Relaxed structures from a DFT study of an adlayer of SiCl on Si-terminated C49-TiSi2(021) (axes a < c < b)

They can include metastable forms and reference structures, such as a clean host or a free molecule. Learned potentials proposed many of the starting structures, and made any amorphous part.

A slab (Cl10Si70Ti30), relaxed in rev-vdW-DF2 with the first 50 atoms held:
110
Lattice="11.7086 0 0 -1.6479 11.592 0 0 0 27.5" pbc="T T F"
Si 1.822 2.099 6
Si 10.859 4.418 6
Si 8.188 6.736 6
Si 5.517 9.055 6
Si 2.845 11.373 6
Si 8.806 2.053 6.371
Si 6.135 4.371 6.371
Si 3.464 6.689 6.371
Si 0.793 9.008 6.371
Si 9.83 11.326 6.371
Ti 7.108 0.096 7.026
Ti 4.437 2.414 7.026
Ti 1.766 4.732 7.026
Ti -0.906 7.051 7.026
Ti 8.132 9.369 7.026
Ti 11.299 2.226 7.299
Ti 8.627 4.544 7.299
Ti 5.956 6.863 7.299
Ti 3.285 9.181 7.299
Ti 0.614 11.499 7.299
Si 9.6 0.269 7.954
Si 6.929 2.587 7.954
Si 4.258 4.906 7.954
Si 1.586 7.224 7.954
Si -1.085 9.543 7.954
Si 4.876 0.222 8.325
Si 2.205 2.541 8.325
Si -0.466 4.859 8.325
Si 8.571 7.177 8.325
Si 5.9 9.496 8.325
Si 0.732 0.844 9.162
Si 9.77 3.162 9.162
Si 7.098 5.481 9.162
Si 4.427 7.799 9.162
Si 1.756 10.117 9.162
Si 7.717 0.797 9.533
Si 5.045 3.115 9.533
Si 2.374 5.434 9.533
Si -0.297 7.752 9.533
Si 8.74 10.07 9.533
Ti 3.347 1.158 10.188
Ti 0.676 3.477 10.188
Ti 9.713 5.795 10.188
Ti 7.042 8.114 10.188
Ti 4.371 10.432 10.188
Ti 10.209 0.97 10.46
Ti 7.538 3.289 10.46
Ti 4.866 5.607 10.46
Ti 2.195 7.926 10.46
Ti -0.476 10.244 10.46
Si 5.833 1.348 11.118
Si 3.185 3.646 11.118
Si 0.505 5.99 11.126
Si 9.53 8.283 11.144
Si 6.883 10.617 11.126
Si 1.137 1.282 11.488
Si 10.165 3.635 11.497
Si 7.483 5.924 11.481
Si 4.84 8.258 11.497
Si 2.133 10.58 11.489
Si 6.015 4.233 12.305
Si 8.74 1.944 12.375
Si 3.366 6.609 12.375
Si 0.716 8.894 12.378
Si 9.728 11.234 12.378
Si 1.29 4.185 12.62
Si 4.986 11.14 12.62
Si 10.335 6.437 12.729
Si 7.59 8.82 12.73
Si 3.93 1.831 12.829
Ti 11.316 2.236 13.286
Ti 8.555 4.512 13.331
Ti 5.935 6.787 13.332
Ti 3.292 9.2 13.286
Ti 0.603 11.487 13.385
Ti 6.47 2.038 13.555
Ti 3.779 4.375 13.556
Ti 1.139 6.672 13.61
Ti 10.133 8.977 13.567
Ti 7.468 11.34 13.61
Si 1.947 2.462 14.382
Si 8.474 7.065 14.392
Si 3.188 11.55 14.382
Si -0.337 4.681 14.508
Si 5.706 9.598 14.507
Si 6.311 4.572 14.63
Si 8.751 2.335 14.764
Si 3.75 6.675 14.764
Si 0.762 9.263 14.755
Si 10.087 11.332 14.755
Si 7.108 0.407 15.408
Si 2.074 4.773 15.408
Si -0.773 7.284 15.432
Si 8.344 9.533 15.432
Si 4.839 2.883 15.554
Si 10.705 1.562 15.666
Si 9.374 5.222 15.653
Si 6.523 7.697 15.653
Si 2.711 8.5 15.667
Si 3.246 1.042 15.805
Cl 7.171 0.391 17.479
Cl 5.318 3.432 17.533
Cl 2.049 4.836 17.48
Cl -0.462 7.587 17.479
Cl 8.6 9.885 17.479
Cl 8.915 4.808 17.617
Cl 6.177 7.186 17.618
Cl 2.735 0.453 17.716
Cl 10.99 1.855 17.68
Cl 2.961 8.823 17.681

A slab (Cl10Si70Ti30), relaxed in rev-vdW-DF2 with the first 50 atoms held:
110
Lattice="11.7086 0 0 -1.6479 11.592 0 0 0 27.5" pbc="T T F"
Si 1.822 2.099 6
Si 10.859 4.418 6
Si 8.188 6.736 6
Si 5.517 9.055 6
Si 2.845 11.373 6
Si 8.806 2.053 6.371
Si 6.135 4.371 6.371
Si 3.464 6.689 6.371
Si 0.793 9.008 6.371
Si 9.83 11.326 6.371
Ti 7.108 0.096 7.026
Ti 4.437 2.414 7.026
Ti 1.766 4.732 7.026
Ti -0.906 7.051 7.026
Ti 8.132 9.369 7.026
Ti 11.299 2.226 7.299
Ti 8.627 4.544 7.299
Ti 5.956 6.863 7.299
Ti 3.285 9.181 7.299
Ti 0.614 11.499 7.299
Si 9.6 0.269 7.954
Si 6.929 2.587 7.954
Si 4.258 4.906 7.954
Si 1.586 7.224 7.954
Si -1.085 9.543 7.954
Si 4.876 0.222 8.325
Si 2.205 2.541 8.325
Si -0.466 4.859 8.325
Si 8.571 7.177 8.325
Si 5.9 9.496 8.325
Si 0.732 0.844 9.162
Si 9.77 3.162 9.162
Si 7.098 5.481 9.162
Si 4.427 7.799 9.162
Si 1.756 10.117 9.162
Si 7.717 0.797 9.533
Si 5.045 3.115 9.533
Si 2.374 5.434 9.533
Si -0.297 7.752 9.533
Si 8.74 10.07 9.533
Ti 3.347 1.158 10.188
Ti 0.676 3.477 10.188
Ti 9.713 5.795 10.188
Ti 7.042 8.114 10.188
Ti 4.371 10.432 10.188
Ti 10.209 0.97 10.46
Ti 7.538 3.289 10.46
Ti 4.866 5.607 10.46
Ti 2.195 7.926 10.46
Ti -0.476 10.244 10.46
Si 5.841 1.333 11.135
Si 3.188 3.643 11.119
Si 0.493 5.991 11.123
Si 6.885 10.611 11.132
Si 9.544 8.28 11.153
Si 1.098 1.295 11.461
Si 10.18 3.62 11.463
Si 7.5 5.944 11.458
Si 4.788 8.241 11.472
Si 2.125 10.571 11.506
Si 8.718 1.927 12.311
Si 6.039 4.247 12.303
Si 9.713 11.18 12.328
Si 3.341 6.594 12.361
Si 0.698 8.916 12.474
Si 1.273 4.167 12.624
Si 5.009 11.107 12.726
Si 3.98 1.867 12.798
Si 10.306 6.423 12.805
Si 7.615 8.801 12.803
Ti 8.584 4.478 13.164
Ti 2.204 0.006 13.324
Ti 11.293 2.219 13.261
Ti 5.942 6.79 13.252
Ti 3.214 9.179 13.345
Ti 6.52 2.07 13.579
Ti 3.822 4.407 13.551
Ti 1.134 6.607 13.638
Ti 10.139 8.98 13.648
Ti 7.505 11.395 13.631
Si 5.649 9.158 14.216
Si 8.452 7.008 14.302
Si 1.983 2.518 14.389
Si -0.514 4.673 14.377
Si 11.665 0.036 14.627
Si 3.399 11.542 14.582
Si 8.975 2.311 14.668
Si 6.341 4.496 14.657
Si 3.82 6.734 14.756
Si 0.76 9.797 14.917
Si 2.005 4.775 15.355
Si 4.687 2.872 15.479
Si -0.308 7.677 15.464
Si 2.227 8.161 15.646
Si 7.264 0.768 15.667
Si 3.203 0.882 15.704
Si 8.924 9.823 15.764
Si 6.581 10.167 16.013
Si 7.902 5.587 16.115
Si 9.744 4.027 16.157
Cl 1.926 4.873 17.416
Cl -0.816 7.157 17.406
Cl 4.949 3.464 17.479
Cl 7.512 1.467 17.626
Cl 2.684 0.497 17.672
Cl 2.585 8.386 17.672
Cl 9.602 10.335 17.692
Cl 7.199 6.377 17.902
Cl 5.997 9.661 17.925
Cl 10.509 3.332 17.962

A slab (Cl11Si71Ti30), relaxed in rev-vdW-DF2 with the first 50 atoms held:
112
Lattice="11.7086 0 0 -1.6479 11.592 0 0 0 27.5" pbc="T T F"
Si 1.822 2.099 6
Si 10.859 4.418 6
Si 8.188 6.736 6
Si 5.517 9.055 6
Si 2.845 11.373 6
Si 8.806 2.053 6.371
Si 6.135 4.371 6.371
Si 3.464 6.689 6.371
Si 0.793 9.008 6.371
Si 9.83 11.326 6.371
Ti 7.108 0.096 7.026
Ti 4.437 2.414 7.026
Ti 1.766 4.732 7.026
Ti -0.906 7.051 7.026
Ti 8.132 9.369 7.026
Ti 11.299 2.226 7.299
Ti 8.627 4.544 7.299
Ti 5.956 6.863 7.299
Ti 3.285 9.181 7.299
Ti 0.614 11.499 7.299
Si 9.6 0.269 7.954
Si 6.929 2.587 7.954
Si 4.258 4.906 7.954
Si 1.586 7.224 7.954
Si -1.085 9.543 7.954
Si 4.876 0.222 8.325
Si 2.205 2.541 8.325
Si -0.466 4.859 8.325
Si 8.571 7.177 8.325
Si 5.9 9.496 8.325
Si 0.732 0.844 9.162
Si 9.77 3.162 9.162
Si 7.098 5.481 9.162
Si 4.427 7.799 9.162
Si 1.756 10.117 9.162
Si 7.717 0.797 9.533
Si 5.045 3.115 9.533
Si 2.374 5.434 9.533
Si -0.297 7.752 9.533
Si 8.74 10.07 9.533
Ti 3.347 1.158 10.188
Ti 0.676 3.477 10.188
Ti 9.713 5.795 10.188
Ti 7.042 8.114 10.188
Ti 4.371 10.432 10.188
Ti 10.209 0.97 10.46
Ti 7.538 3.289 10.46
Ti 4.866 5.607 10.46
Ti 2.195 7.926 10.46
Ti -0.476 10.244 10.46
Si 5.848 1.338 11.146
Si 3.187 3.66 11.107
Si 0.501 5.994 11.124
Si 6.886 10.612 11.132
Si 9.552 8.29 11.158
Si 1.087 1.292 11.446
Si 10.17 3.607 11.457
Si 7.493 5.933 11.457
Si 4.802 8.232 11.467
Si 2.107 10.537 11.468
Si 6.045 4.225 12.341
Si 9.695 11.185 12.328
Si 8.677 1.938 12.351
Si 3.371 6.566 12.368
Si 0.708 8.898 12.474
Si 1.274 4.167 12.626
Si 3.922 1.903 12.755
Si 10.333 6.446 12.819
Si 7.615 8.829 12.826
Si 5.02 11.09 12.778
Ti 8.615 4.501 13.161
Ti 11.294 2.224 13.255
Ti 5.965 6.808 13.265
Ti 3.204 9.16 13.299
Ti 0.543 11.575 13.263
Ti 3.824 4.357 13.606
Ti 1.171 6.614 13.626
Ti 7.495 11.401 13.63
Ti 6.461 2.046 13.739
Ti 10.187 9.019 13.664
Si 3.067 11.583 14.082
Si 1.986 2.462 14.332
Si 8.493 7.052 14.289
Si 5.626 9.186 14.261
Si -0.486 4.691 14.385
Si 11.621 0.048 14.64
Si 9.059 2.381 14.712
Si 6.48 4.565 14.685
Si 3.866 6.742 14.757
Si 0.825 9.973 15.112
Si 1.996 4.732 15.349
Si -0.198 7.776 15.479
Si 2.296 8.196 15.618
Si 4.741 3.277 15.759
Si 8.951 9.751 15.788
Si 2.738 0.698 15.897
Si 7.665 0.788 15.922
Si 5.182 0.971 16.133
Si 8.054 5.654 16.122
Si 6.627 10.091 16.09
Si 9.858 4.083 16.235
Cl 2.005 4.872 17.404
Cl -0.685 7.161 17.393
Cl 1.602 1.215 17.571
Cl 2.688 8.362 17.647
Cl 5.174 3.957 17.699
Cl 9.621 10.172 17.731
Cl 8.274 1.551 17.781
Cl 7.478 6.52 17.915
Cl 6.08 9.585 18.017
Cl 5.159 0.39 18.146
Cl 10.667 3.711 18.113

A slab (Cl11Si71Ti30), relaxed in rev-vdW-DF2 with the first 50 atoms held:
112
Lattice="11.7086 0 0 -1.6479 11.592 0 0 0 27.5" pbc="T T F"
Si 1.822 2.099 6
Si 10.859 4.418 6
Si 8.188 6.736 6
Si 5.517 9.055 6
Si 2.845 11.373 6
Si 8.806 2.053 6.371
Si 6.135 4.371 6.371
Si 3.464 6.689 6.371
Si 0.793 9.008 6.371
Si 9.83 11.326 6.371
Ti 7.108 0.096 7.026
Ti 4.437 2.414 7.026
Ti 1.766 4.732 7.026
Ti -0.906 7.051 7.026
Ti 8.132 9.369 7.026
Ti 11.299 2.226 7.299
Ti 8.627 4.544 7.299
Ti 5.956 6.863 7.299
Ti 3.285 9.181 7.299
Ti 0.614 11.499 7.299
Si 9.6 0.269 7.954
Si 6.929 2.587 7.954
Si 4.258 4.906 7.954
Si 1.586 7.224 7.954
Si -1.085 9.543 7.954
Si 4.876 0.222 8.325
Si 2.205 2.541 8.325
Si -0.466 4.859 8.325
Si 8.571 7.177 8.325
Si 5.9 9.496 8.325
Si 0.732 0.844 9.162
Si 9.77 3.162 9.162
Si 7.098 5.481 9.162
Si 4.427 7.799 9.162
Si 1.756 10.117 9.162
Si 7.717 0.797 9.533
Si 5.045 3.115 9.533
Si 2.374 5.434 9.533
Si -0.297 7.752 9.533
Si 8.74 10.07 9.533
Ti 3.347 1.158 10.188
Ti 0.676 3.477 10.188
Ti 9.713 5.795 10.188
Ti 7.042 8.114 10.188
Ti 4.371 10.432 10.188
Ti 10.209 0.97 10.46
Ti 7.538 3.289 10.46
Ti 4.866 5.607 10.46
Ti 2.195 7.926 10.46
Ti -0.476 10.244 10.46
Si 5.842 1.345 11.098
Si 3.175 3.655 11.13
Si 0.503 5.983 11.129
Si 9.526 8.299 11.133
Si 6.891 10.618 11.122
Si 1.111 1.295 11.512
Si 10.17 3.609 11.517
Si 7.497 5.921 11.472
Si 4.837 8.253 11.471
Si 2.142 10.581 11.469
Si 6.026 4.245 12.316
Si 8.73 1.936 12.388
Si 3.358 6.612 12.362
Si 0.724 8.9 12.374
Si 9.74 11.226 12.423
Si 4.997 11.133 12.603
Si 3.986 1.82 12.734
Si 1.295 4.197 12.696
Si 10.306 6.501 12.686
Si 7.573 8.823 12.716
Ti 3.307 9.206 13.245
Ti 8.586 4.534 13.347
Ti 5.933 6.789 13.267
Ti 0.626 11.503 13.337
Ti 11.283 2.207 13.405
Ti 6.447 2.041 13.547
Ti 3.785 4.394 13.565
Ti 1.113 6.688 13.581
Ti 10.154 8.963 13.582
Ti 7.463 11.317 13.656
Si 3.226 11.557 14.345
Si 2.132 2.432 14.364
Si -0.59 4.757 14.361
Si 8.4 7.131 14.418
Si 5.683 9.549 14.47
Si 6.284 4.569 14.659
Si 3.837 6.789 14.717
Si 0.8 9.291 14.75
Si 8.677 2.414 14.789
Si -1.427 11.26 14.843
Si 7.121 0.378 15.383
Si 8.395 9.516 15.432
Si 4.71 2.8 15.482
Si 2.15 5.099 15.497
Si -0.643 7.211 15.48
Si 6.39 7.645 15.63
Si 3.149 0.76 15.726
Si 9.267 5.363 15.709
Si 2.787 8.608 15.655
Si 10.281 1.028 15.751
Si 0.441 3.208 15.834
Cl 6.878 0.226 17.432
Cl 5.094 3.201 17.506
Cl 2.627 5.524 17.489
Cl -0.271 7.468 17.52
Cl 8.665 9.433 17.497
Cl 8.888 4.749 17.64
Cl 6.113 7.025 17.577
Cl 3.091 8.987 17.647
Cl 2.586 0.273 17.653
Cl 10.003 1.022 17.789
Cl 0.486 3.176 17.895

A slab (Cl11Si71Ti30), relaxed in rev-vdW-DF2 with the first 50 atoms held:
112
Lattice="11.7086 0 0 -1.6479 11.592 0 0 0 27.5" pbc="T T F"
Si 1.822 2.099 6
Si 10.859 4.418 6
Si 8.188 6.736 6
Si 5.517 9.055 6
Si 2.845 11.373 6
Si 8.806 2.053 6.371
Si 6.135 4.371 6.371
Si 3.464 6.689 6.371
Si 0.793 9.008 6.371
Si 9.83 11.326 6.371
Ti 7.108 0.096 7.026
Ti 4.437 2.414 7.026
Ti 1.766 4.732 7.026
Ti -0.906 7.051 7.026
Ti 8.132 9.369 7.026
Ti 11.299 2.226 7.299
Ti 8.627 4.544 7.299
Ti 5.956 6.863 7.299
Ti 3.285 9.181 7.299
Ti 0.614 11.499 7.299
Si 9.6 0.269 7.954
Si 6.929 2.587 7.954
Si 4.258 4.906 7.954
Si 1.586 7.224 7.954
Si -1.085 9.543 7.954
Si 4.876 0.222 8.325
Si 2.205 2.541 8.325
Si -0.466 4.859 8.325
Si 8.571 7.177 8.325
Si 5.9 9.496 8.325
Si 0.732 0.844 9.162
Si 9.77 3.162 9.162
Si 7.098 5.481 9.162
Si 4.427 7.799 9.162
Si 1.756 10.117 9.162
Si 7.717 0.797 9.533
Si 5.045 3.115 9.533
Si 2.374 5.434 9.533
Si -0.297 7.752 9.533
Si 8.74 10.07 9.533
Ti 3.347 1.158 10.188
Ti 0.676 3.477 10.188
Ti 9.713 5.795 10.188
Ti 7.042 8.114 10.188
Ti 4.371 10.432 10.188
Ti 10.209 0.97 10.46
Ti 7.538 3.289 10.46
Ti 4.866 5.607 10.46
Ti 2.195 7.926 10.46
Ti -0.476 10.244 10.46
Si 5.86 1.341 11.136
Si 3.179 3.663 11.132
Si 0.512 5.991 11.102
Si 9.534 8.301 11.133
Si 6.867 10.623 11.132
Si 7.505 5.918 11.433
Si 1.121 1.297 11.477
Si 10.193 3.616 11.471
Si 4.789 8.216 11.461
Si 2.115 10.554 11.466
Si 8.715 1.942 12.32
Si 6.036 4.239 12.329
Si 9.713 11.196 12.333
Si 0.67 8.901 12.386
Si 3.408 6.603 12.505
Si 1.24 4.206 12.712
Si 10.291 6.468 12.731
Si 3.969 1.841 12.799
Si 7.621 8.845 12.806
Si 4.964 11.114 12.818
Ti 8.611 4.518 13.172
Ti 6.016 6.814 13.208
Ti 11.315 2.224 13.283
Ti 3.227 9.136 13.288
Ti 0.563 11.509 13.307
Ti 6.551 2.087 13.625
Ti 3.823 4.371 13.618
Ti 1.085 6.691 13.586
Ti 10.136 8.999 13.632
Ti 7.462 11.414 13.605
Si 2.114 2.575 14.226
Si 5.641 9.193 14.227
Si 3.009 11.554 14.215
Si -0.57 4.781 14.329
Si 8.477 7.026 14.276
Si 9.08 2.402 14.696
Si 6.447 4.593 14.695
Si 9.826 11.557 14.667
Si 0.856 9.5 14.807
Si 4.508 6.668 15.082
Si 2.401 5.482 15.422
Si -0.477 7.536 15.394
Si 2.56 8.033 15.537
Si 1.572 0.949 15.682
Si 4.709 3.26 15.782
Si 8.929 9.632 15.825
Si 7.737 0.797 15.926
Si 5.372 1.022 16.082
Si 8.163 5.548 16.108
Si 6.631 10.053 16.077
Si 9.973 4.004 16.244
Cl 1.966 4.926 17.352
Cl -0.681 7.147 17.409
Cl 2.586 8.405 17.584
Cl 1.721 1.192 17.716
Cl 5.15 4.033 17.7
Cl 9.634 10.146 17.74
Cl 8.295 1.485 17.83
Cl 7.527 6.51 17.841
Cl 4.971 0.35 17.995
Cl 5.981 9.563 17.978
Cl 10.778 3.582 18.111

A slab (Cl12Si72Ti30), relaxed in rev-vdW-DF2 with the first 50 atoms held:
114
Lattice="11.7086 0 0 -1.6479 11.592 0 0 0 27.5" pbc="T T F"
Si 1.822 2.099 6
Si 10.859 4.418 6
Si 8.188 6.736 6
Si 5.517 9.055 6
Si 2.845 11.373 6
Si 8.806 2.053 6.371
Si 6.135 4.371 6.371
Si 3.464 6.689 6.371
Si 0.793 9.008 6.371
Si 9.83 11.326 6.371
Ti 7.108 0.096 7.026
Ti 4.437 2.414 7.026
Ti 1.766 4.732 7.026
Ti -0.906 7.051 7.026
Ti 8.132 9.369 7.026
Ti 11.299 2.226 7.299
Ti 8.627 4.544 7.299
Ti 5.956 6.863 7.299
Ti 3.285 9.181 7.299
Ti 0.614 11.499 7.299
Si 9.6 0.269 7.954
Si 6.929 2.587 7.954
Si 4.258 4.906 7.954
Si 1.586 7.224 7.954
Si -1.085 9.543 7.954
Si 4.876 0.222 8.325
Si 2.205 2.541 8.325
Si -0.466 4.859 8.325
Si 8.571 7.177 8.325
Si 5.9 9.496 8.325
Si 0.732 0.844 9.162
Si 9.77 3.162 9.162
Si 7.098 5.481 9.162
Si 4.427 7.799 9.162
Si 1.756 10.117 9.162
Si 7.717 0.797 9.533
Si 5.045 3.115 9.533
Si 2.374 5.434 9.533
Si -0.297 7.752 9.533
Si 8.74 10.07 9.533
Ti 3.347 1.158 10.188
Ti 0.676 3.477 10.188
Ti 9.713 5.795 10.188
Ti 7.042 8.114 10.188
Ti 4.371 10.432 10.188
Ti 10.209 0.97 10.46
Ti 7.538 3.289 10.46
Ti 4.866 5.607 10.46
Ti 2.195 7.926 10.46
Ti -0.476 10.244 10.46
Si 5.834 1.354 11.082
Si 3.184 3.652 11.128
Si 0.512 5.987 11.142
Si 9.533 8.302 11.128
Si 6.887 10.601 11.081
Si 1.117 1.292 11.495
Si 10.161 3.614 11.495
Si 7.488 5.925 11.495
Si 4.823 8.23 11.487
Si 2.13 10.572 11.486
Si 8.719 1.95 12.338
Si 6.027 4.264 12.346
Si 9.737 11.203 12.344
Si 3.333 6.587 12.395
Si 0.713 8.864 12.396
Si 4.986 11.136 12.549
Si 1.31 4.165 12.706
Si 10.309 6.52 12.704
Si 3.978 1.836 12.76
Si 7.622 8.833 12.765
Ti 3.286 9.183 13.27
Ti 11.289 2.176 13.394
Ti 8.584 4.533 13.398
Ti 5.976 6.859 13.375
Ti 0.614 11.518 13.372
Ti 6.497 2.027 13.517
Ti 7.459 11.355 13.516
Ti 3.781 4.353 13.593
Ti 10.146 8.994 13.583
Ti 1.097 6.659 13.793
Si -0.638 4.655 14.094
Si 5.647 9.477 14.274
Si 3.26 11.575 14.274
Si 2.048 2.425 14.371
Si 8.481 7.017 14.375
Si 6.305 4.586 14.694
Si 3.85 6.762 14.743
Si 0.804 9.403 14.744
Si 10.041 11.521 14.691
Si 8.787 2.036 14.759
Si 7.201 0.177 15.299
Si 5.032 2.661 15.561
Si 8.268 10.09 15.605
Si 2.466 4.838 15.686
Si -0.901 7.743 15.668
Si 2.655 8.462 15.71
Si 3.317 0.904 15.771
Si 6.841 8.103 15.8
Si 0.308 2.984 16.047
Si 9.286 5.35 16.036
Si 0.164 5.575 16.111
Si 9.695 3.069 16.614
Cl 5.352 11.553 17.341
Cl 5.785 3.049 17.488
Cl 8.6 10.876 17.525
Cl 3.253 5.052 17.6
Cl 5.896 7.978 17.634
Cl -0.841 8.561 17.58
Cl 1.712 11.583 17.624
Cl 1.022 2.138 17.829
Cl 8.323 5.935 17.807
Cl 2.596 8.393 17.76
Cl 0.122 5.544 18.225
Cl 9.219 2.546 18.547

A slab (Cl12Si72Ti30), relaxed in rev-vdW-DF2 with the first 50 atoms held:
114
Lattice="11.7086 0 0 -1.6479 11.592 0 0 0 27.5" pbc="T T F"
Si 1.822 2.099 6
Si 10.859 4.418 6
Si 8.188 6.736 6
Si 5.517 9.055 6
Si 2.845 11.373 6
Si 8.806 2.053 6.371
Si 6.135 4.371 6.371
Si 3.464 6.689 6.371
Si 0.793 9.008 6.371
Si 9.83 11.326 6.371
Ti 7.108 0.096 7.026
Ti 4.437 2.414 7.026
Ti 1.766 4.732 7.026
Ti -0.906 7.051 7.026
Ti 8.132 9.369 7.026
Ti 11.299 2.226 7.299
Ti 8.627 4.544 7.299
Ti 5.956 6.863 7.299
Ti 3.285 9.181 7.299
Ti 0.614 11.499 7.299
Si 9.6 0.269 7.954
Si 6.929 2.587 7.954
Si 4.258 4.906 7.954
Si 1.586 7.224 7.954
Si -1.085 9.543 7.954
Si 4.876 0.222 8.325
Si 2.205 2.541 8.325
Si -0.466 4.859 8.325
Si 8.571 7.177 8.325
Si 5.9 9.496 8.325
Si 0.732 0.844 9.162
Si 9.77 3.162 9.162
Si 7.098 5.481 9.162
Si 4.427 7.799 9.162
Si 1.756 10.117 9.162
Si 7.717 0.797 9.533
Si 5.045 3.115 9.533
Si 2.374 5.434 9.533
Si -0.297 7.752 9.533
Si 8.74 10.07 9.533
Ti 3.347 1.158 10.188
Ti 0.676 3.477 10.188
Ti 9.713 5.795 10.188
Ti 7.042 8.114 10.188
Ti 4.371 10.432 10.188
Ti 10.209 0.97 10.46
Ti 7.538 3.289 10.46
Ti 4.866 5.607 10.46
Ti 2.195 7.926 10.46
Ti -0.476 10.244 10.46
Si 5.841 1.345 11.089
Si 3.161 3.673 11.132
Si 0.511 5.979 11.135
Si 6.877 10.604 11.1
Si 9.547 8.29 11.152
Si 1.13 1.297 11.491
Si 10.144 3.599 11.472
Si 7.49 5.931 11.497
Si 4.826 8.222 11.476
Si 2.117 10.582 11.475
Si 8.684 1.909 12.305
Si 0.659 8.893 12.342
Si 6.059 4.275 12.445
Si 3.369 6.535 12.353
Si 9.74 11.229 12.412
Si 3.941 1.846 12.641
Si 4.959 11.104 12.605
Si 7.621 8.813 12.744
Si 1.256 4.189 12.804
Si 10.397 6.471 12.778
Ti 3.253 9.16 13.229
Ti 11.261 2.202 13.306
Ti 8.624 4.527 13.34
Ti 5.952 6.835 13.371
Ti 0.589 11.493 13.372
Ti 7.451 11.315 13.534
Ti 6.436 1.997 13.557
Ti 1.178 6.746 13.619
Ti 3.762 4.314 13.662
Ti 10.14 8.988 13.65
Si 2.135 2.366 14.227
Si 8.469 7.039 14.246
Si 4.811 0.171 14.264
Si 11.024 4.565 14.339
Si 5.622 9.483 14.373
Si 8.813 2.055 14.711
Si 3.726 7.035 14.653
Si 1.076 9.207 14.687
Si 10.018 11.488 14.818
Si 6.374 4.609 14.861
Si 7.271 0.191 15.345
Si 4.879 2.819 15.429
Si 8.226 9.858 15.551
Si 6.731 7.899 15.735
Si 3.382 9.765 15.677
Si 11.378 2.045 15.85
Si 2.65 5.27 15.775
Si -0.626 7.883 15.786
Si 8.647 4.592 15.889
Si 1.419 11.249 15.865
Si 0.3 5.69 16.098
Si 9.451 2.686 16.944
Cl 1.384 2.565 17.006
Cl 8.805 6.119 17.339
Cl 7.228 0.239 17.421
Cl 4.845 2.598 17.483
Cl 3.385 9.015 17.6
Cl 8.545 10.296 17.579
Cl 3.374 5.559 17.713
Cl 6.154 7.592 17.687
Cl -0.353 8.563 17.745
Cl 1.057 11.516 17.876
Cl 0.053 5.26 18.115
Cl 9.211 2.461 18.979

A slab (Cl12Si72Ti30), relaxed in rev-vdW-DF2 with the first 50 atoms held:
114
Lattice="11.7086 0 0 -1.6479 11.592 0 0 0 27.5" pbc="T T F"
Si 1.822 2.099 6
Si 10.859 4.418 6
Si 8.188 6.736 6
Si 5.517 9.055 6
Si 2.845 11.373 6
Si 8.806 2.053 6.371
Si 6.135 4.371 6.371
Si 3.464 6.689 6.371
Si 0.793 9.008 6.371
Si 9.83 11.326 6.371
Ti 7.108 0.096 7.026
Ti 4.437 2.414 7.026
Ti 1.766 4.732 7.026
Ti -0.906 7.051 7.026
Ti 8.132 9.369 7.026
Ti 11.299 2.226 7.299
Ti 8.627 4.544 7.299
Ti 5.956 6.863 7.299
Ti 3.285 9.181 7.299
Ti 0.614 11.499 7.299
Si 9.6 0.269 7.954
Si 6.929 2.587 7.954
Si 4.258 4.906 7.954
Si 1.586 7.224 7.954
Si -1.085 9.543 7.954
Si 4.876 0.222 8.325
Si 2.205 2.541 8.325
Si -0.466 4.859 8.325
Si 8.571 7.177 8.325
Si 5.9 9.496 8.325
Si 0.732 0.844 9.162
Si 9.77 3.162 9.162
Si 7.098 5.481 9.162
Si 4.427 7.799 9.162
Si 1.756 10.117 9.162
Si 7.717 0.797 9.533
Si 5.045 3.115 9.533
Si 2.374 5.434 9.533
Si -0.297 7.752 9.533
Si 8.74 10.07 9.533
Ti 3.347 1.158 10.188
Ti 0.676 3.477 10.188
Ti 9.713 5.795 10.188
Ti 7.042 8.114 10.188
Ti 4.371 10.432 10.188
Ti 10.209 0.97 10.46
Ti 7.538 3.289 10.46
Ti 4.866 5.607 10.46
Ti 2.195 7.926 10.46
Ti -0.476 10.244 10.46
Si 5.867 1.348 11.109
Si 3.177 3.672 11.103
Si 0.506 5.968 11.133
Si 9.545 8.304 11.129
Si 6.859 10.621 11.134
Si 1.096 1.325 11.483
Si 10.146 3.612 11.525
Si 7.5 5.924 11.53
Si 4.834 8.223 11.49
Si 2.159 10.562 11.465
Si 3.349 6.557 12.308
Si 8.718 1.937 12.38
Si 6.058 4.261 12.371
Si 0.683 8.924 12.366
Si 9.759 11.225 12.384
Si 3.965 1.858 12.593
Si 1.317 4.126 12.747
Si 10.316 6.494 12.684
Si 7.632 8.819 12.689
Si 4.896 11.142 12.703
Ti 0.612 11.514 13.214
Ti 3.26 9.103 13.271
Ti 11.244 2.228 13.403
Ti 8.57 4.466 13.443
Ti 5.908 6.788 13.412
Ti 3.824 4.373 13.55
Ti 6.473 2.067 13.589
Ti 1.112 6.711 13.562
Ti 10.15 9.01 13.58
Ti 7.487 11.312 13.584
Si 5.721 9.412 14.34
Si 2.222 2.261 14.35
Si -0.491 4.785 14.397
Si 8.481 7.11 14.363
Si 4.583 0.257 14.454
Si 3.607 6.87 14.645
Si 1.136 9.053 14.745
Si 11.474 0.06 14.773
Si 8.962 2.204 14.917
Si 6.25 4.519 14.914
Si 7.237 0.226 15.23
Si 4.514 2.586 15.223
Si -0.636 7.325 15.441
Si 2.13 5.066 15.463
Si 8.374 9.607 15.469
Si 3.726 9.983 15.61
Si 0.109 10.903 15.618
Si 0.542 3.089 15.729
Si 9.363 5.401 15.685
Si 6.631 7.751 15.711
Si 8.29 2.311 17.299
Si 6.465 3.859 17.311
Cl 4.608 2.525 17.462
Cl 2.586 5.518 17.479
Cl -0.293 7.624 17.488
Cl 8.688 9.998 17.515
Cl 7.385 0.314 17.561
Cl 3.443 9.437 17.587
Cl 0.467 11.328 17.607
Cl 0.314 2.751 17.746
Cl 6.217 7.436 17.7
Cl 9.048 5.244 17.754
Cl 9.169 2.285 19.187
Cl 6.187 4.564 19.254
